Relaxed crystal structures

NbRh2Pd (R-3m), relaxed in r2SCAN:
{"group": "R-3m", "cell": {"a": 5.53, "c": 20.041}, "sites": [["Nb", "3a", 0, 0, 0], ["Nb", "6c", 0, 0, 0.2145], ["Pd", "9e", 0.5, 0, 0], ["Rh", "18h", 0.4976, 0.5024, 0.2224]]}

Nb2RuRh4Pt (I4/mmm), relaxed in r2SCAN:
{"group": "I4/mmm", "cell": {"a": 5.49, "c": 7.762}, "sites": [["Ru", "2a", 0, 0, 0], ["Pt", "2b", 0, 0, 0.5], ["Nb", "4c", 0, 0.5, 0], ["Rh", "8f", 0.25, 0.25, 0.25]]}

NbRe2Rh5 (Pmmn), relaxed in r2SCAN:
{"group": "Pmmn", "origin": 2, "cell": {"a": 4.364, "b": 5.449, "c": 9.591}, "sites": [["Nb", "2a", 0.25, 0.25, 0.4187], ["Rh", "2b", 0.25, 0.75, 0.4151], ["Rh", "4e", 0.25, -0.0005, 0.1626], ["Rh", "4e", 0.25, 0.0036, 0.6725], ["Re", "2a", 0.25, 0.25, 0.9193], ["Re", "2b", 0.25, 0.75, 0.9178]]}
